Relaxed structures: Pb(111) on Ta-ended Ta2N(10−11) (ε-Fe2N structure)

The metal film is strained to fit the substrate, and the learned potential PET-MAD placed it. DFT then relaxed the substrate's upper half and the film's two nearest planes, with the rest of the film rigid.

The substrate's slab alone (27 N and 54 Ta atoms), relaxed in r2SCAN+rVV10:
81
Lattice="5.2859 4.9132 0 -11.0782 9.8264 0 0 0 31.0863" pbc="T T F"
N -6.467 6.242 5.5
N 0.75 6.242 5.5
N -8.397 11.155 5.5
Ta -4.422 5.923 5.64
Ta 2.795 5.923 5.64
Ta -6.352 10.836 5.64
Ta 0.628 1.229 5.957
N -2.792 4.616 6.042
N 4.425 4.616 6.042
Ta -1.303 6.143 5.957
N -4.723 9.529 6.042
Ta -3.233 11.056 5.957
Ta 2.87 3.144 6.505
Ta -6.277 8.058 6.505
Ta 0.939 8.058 6.505
N 0.734 3.155 6.614
N -8.413 8.068 6.614
N -1.196 8.068 6.614
Ta -1.4 3.26 6.89
Ta -3.331 8.173 6.89
Ta -5.261 13.086 6.89
Ta 0.833 5.086 7.452
Ta -8.315 9.999 7.452
Ta -1.098 9.999 7.452
Ta -3.265 5.369 8.083
Ta 3.951 5.369 8.083
Ta -5.196 10.282 8.083
Ta 0.946 2.275 8.646
Ta -0.985 7.189 8.646
Ta -2.916 12.102 8.646
N -1.193 2.412 8.883
N -3.124 7.325 8.883
N -5.054 12.238 8.883
Ta -5.249 7.405 9.107
Ta 1.968 7.405 9.107
Ta -7.18 12.318 9.107
N 0.506 5.871 9.438
N -8.641 10.784 9.438
N -1.424 10.784 9.438
Ta -0.965 4.348 9.728
Ta -10.112 9.261 9.728
Ta -2.895 9.261 9.728
N -3.102 4.453 9.996
N 4.115 4.453 9.996
N -5.033 9.366 9.996
Ta 1.963 4.554 10.259
Ta -7.186 9.468 10.256
Ta 0.032 9.468 10.259
Ta -0.971 1.519 10.887
Ta -2.902 6.433 10.889
Ta -4.834 11.345 10.88
Ta -7.157 6.653 11.345
Ta 0.056 6.656 11.348
Ta -9.093 11.565 11.351
Ta -2.897 3.596 11.918
Ta -4.828 8.509 11.917
Ta -6.758 13.413 11.918
N 2.179 3.699 12.214
N -6.973 8.614 12.206
N 0.244 8.615 12.216
Ta 0.036 3.812 12.582
Ta -9.118 8.733 12.573
Ta -1.903 8.725 12.596
N -1.421 2.254 12.876
N -3.358 7.171 12.9
N -5.286 12.083 12.855
Ta -4.851 5.701 13.054
Ta 2.368 5.699 13.054
Ta -6.771 10.604 13.075
N 0.274 5.755 13.414
N -8.868 10.668 13.424
N -1.659 10.667 13.414
Ta 0.147 0.959 13.548
Ta -1.787 5.874 13.54
Ta -3.717 10.806 13.536
Ta 2.456 2.781 14.046
Ta -6.707 7.69 14.037
Ta 0.517 7.687 14.045
Ta -2.148 3.291 14.539
Ta -4.119 8.246 14.54
Ta -5.997 13.095 14.546

The strained film alone (40 Pb atoms), relaxed in r2SCAN+rVV10:
40
Lattice="5.2859 4.9132 0 -11.0782 9.8264 0 0 0 31.0863" pbc="T T F"
Pb -1.252 5.679 16.547
Pb 2.42 4.56 16.567
Pb -0.199 2.571 16.718
Pb -7.84 11.211 16.671
Pb -5.324 14.063 16.722
Pb -4.547 5.959 16.815
Pb 1.586 7.698 16.795
Pb -7.232 8.029 16.846
Pb -1.816 8.844 16.803
Pb -4.474 10.846 16.83
Pb 0.69 5.094 19.27
Pb 1.299 1.574 19.476
Pb 3.909 4.119 19.522
Pb -2.535 6.126 19.506
Pb -6.499 10.434 19.52
Pb -3.905 12.864 19.538
Pb -1.904 2.633 19.604
Pb 0.093 8.671 19.561
Pb -5.775 7.126 19.723
Pb -3.273 9.466 19.677
Pb 0.043 3.222 22.513
Pb -3.23 4.204 22.513
Pb 2.685 5.678 22.513
Pb -0.587 6.661 22.513
Pb -3.86 7.644 22.513
Pb -7.133 8.626 22.513
Pb -10.406 9.609 22.513
Pb -1.217 10.1 22.513
Pb -4.49 11.083 22.513
Pb -7.763 12.066 22.513
Pb -0.628 1.257 25.373
Pb 2.014 3.713 25.373
Pb -1.258 4.696 25.373
Pb -4.531 5.678 25.373
Pb 1.385 7.152 25.373
Pb -1.888 8.135 25.373
Pb -5.161 9.118 25.373
Pb -8.434 10.1 25.373
Pb -2.518 11.574 25.373
Pb -5.791 12.557 25.373

The substrate's slab alone (27 N and 54 Ta atoms), relaxed in r2SCAN+rVV10:
81
Lattice="5.2859 4.9132 0 -11.0782 9.8264 0 0 0 31.0863" pbc="T T F"
N -6.467 6.242 5.5
N 0.75 6.242 5.5
N -8.397 11.155 5.5
Ta -4.422 5.923 5.64
Ta 2.795 5.923 5.64
Ta -6.352 10.836 5.64
Ta 0.628 1.229 5.957
N -2.792 4.616 6.042
N 4.425 4.616 6.042
Ta -1.303 6.143 5.957
N -4.723 9.529 6.042
Ta -3.233 11.056 5.957
Ta 2.87 3.144 6.505
Ta -6.277 8.058 6.505
Ta 0.939 8.058 6.505
N 0.734 3.155 6.614
N -8.413 8.068 6.614
N -1.196 8.068 6.614
Ta -1.4 3.26 6.89
Ta -3.331 8.173 6.89
Ta -5.261 13.086 6.89
Ta 0.833 5.086 7.452
Ta -8.315 9.999 7.452
Ta -1.098 9.999 7.452
Ta -3.265 5.369 8.083
Ta 3.951 5.369 8.083
Ta -5.196 10.282 8.083
Ta 0.946 2.275 8.646
Ta -0.985 7.189 8.646
Ta -2.916 12.102 8.646
N -1.193 2.412 8.883
N -3.124 7.325 8.883
N -5.054 12.238 8.883
Ta -5.249 7.405 9.107
Ta 1.968 7.405 9.107
Ta -7.18 12.318 9.107
N 0.506 5.871 9.438
N -8.641 10.784 9.438
N -1.424 10.784 9.438
Ta -0.965 4.348 9.728
Ta -10.112 9.261 9.728
Ta -2.895 9.261 9.728
N -3.102 4.453 9.996
N 4.115 4.453 9.996
N -5.033 9.366 9.996
Ta 1.961 4.552 10.254
Ta -7.187 9.465 10.254
Ta 0.03 9.465 10.254
Ta -0.971 1.519 10.885
Ta -2.902 6.432 10.885
Ta -4.832 11.345 10.885
Ta -7.156 6.652 11.349
Ta 0.061 6.652 11.349
Ta -9.087 11.566 11.349
Ta -2.892 3.59 11.917
Ta -4.823 8.503 11.917
Ta -6.754 13.416 11.917
N 2.179 3.701 12.209
N -6.969 8.614 12.209
N 0.248 8.614 12.209
Ta 0.037 3.816 12.583
Ta -9.11 8.729 12.583
Ta -1.894 8.729 12.583
N -1.418 2.256 12.878
N -3.349 7.17 12.878
N -5.28 12.083 12.878
Ta -4.84 5.694 13.056
Ta 2.377 5.694 13.056
Ta -6.771 10.607 13.056
N 0.281 5.758 13.413
N -8.866 10.671 13.413
N -1.649 10.671 13.413
Ta 0.149 0.962 13.546
Ta -1.782 5.876 13.546
Ta -3.713 10.789 13.546
Ta 2.456 2.78 14.043
Ta -6.691 7.693 14.043
Ta 0.526 7.693 14.043
Ta -2.147 3.291 14.545
Ta -4.078 8.204 14.545
Ta -6.009 13.117 14.545

The strained film alone (40 Pb atoms), relaxed in r2SCAN+rVV10:
40
Lattice="5.2859 4.9132 0 -11.0782 9.8264 0 0 0 31.0863" pbc="T T F"
Pb 1.651 2.64 16.77
Pb -1.622 3.622 16.77
Pb -4.895 4.605 16.77
Pb 4.294 5.096 16.77
Pb 1.021 6.079 16.77
Pb -2.252 7.062 16.77
Pb -5.524 8.044 16.77
Pb -8.797 9.027 16.77
Pb -2.881 10.501 16.77
Pb -6.154 11.484 16.77
Pb 0.358 4.137 19.506
Pb -2.915 5.12 19.506
Pb -6.188 6.103 19.506
Pb 3.001 6.594 19.506
Pb -0.272 7.577 19.506
Pb -3.545 8.559 19.506
Pb -6.817 9.542 19.506
Pb -10.09 10.524 19.506
Pb -4.174 11.998 19.506
Pb -7.447 12.981 19.506
Pb -0.342 2.288 22.461
Pb -3.615 3.27 22.461
Pb 2.301 4.744 22.461
Pb -0.972 5.727 22.461
Pb -4.245 6.71 22.461
Pb -7.518 7.692 22.461
Pb -1.602 9.166 22.461
Pb -4.875 10.149 22.461
Pb -8.148 11.131 22.461
Pb -5.505 13.588 22.461
Pb 1.63 2.779 25.321
Pb -1.643 3.762 25.321
Pb -4.916 4.744 25.321
Pb 4.273 5.236 25.321
Pb 1 6.218 25.321
Pb -2.273 7.201 25.321
Pb -5.546 8.184 25.321
Pb -8.819 9.166 25.321
Pb -2.903 10.64 25.321
Pb -6.176 11.623 25.321
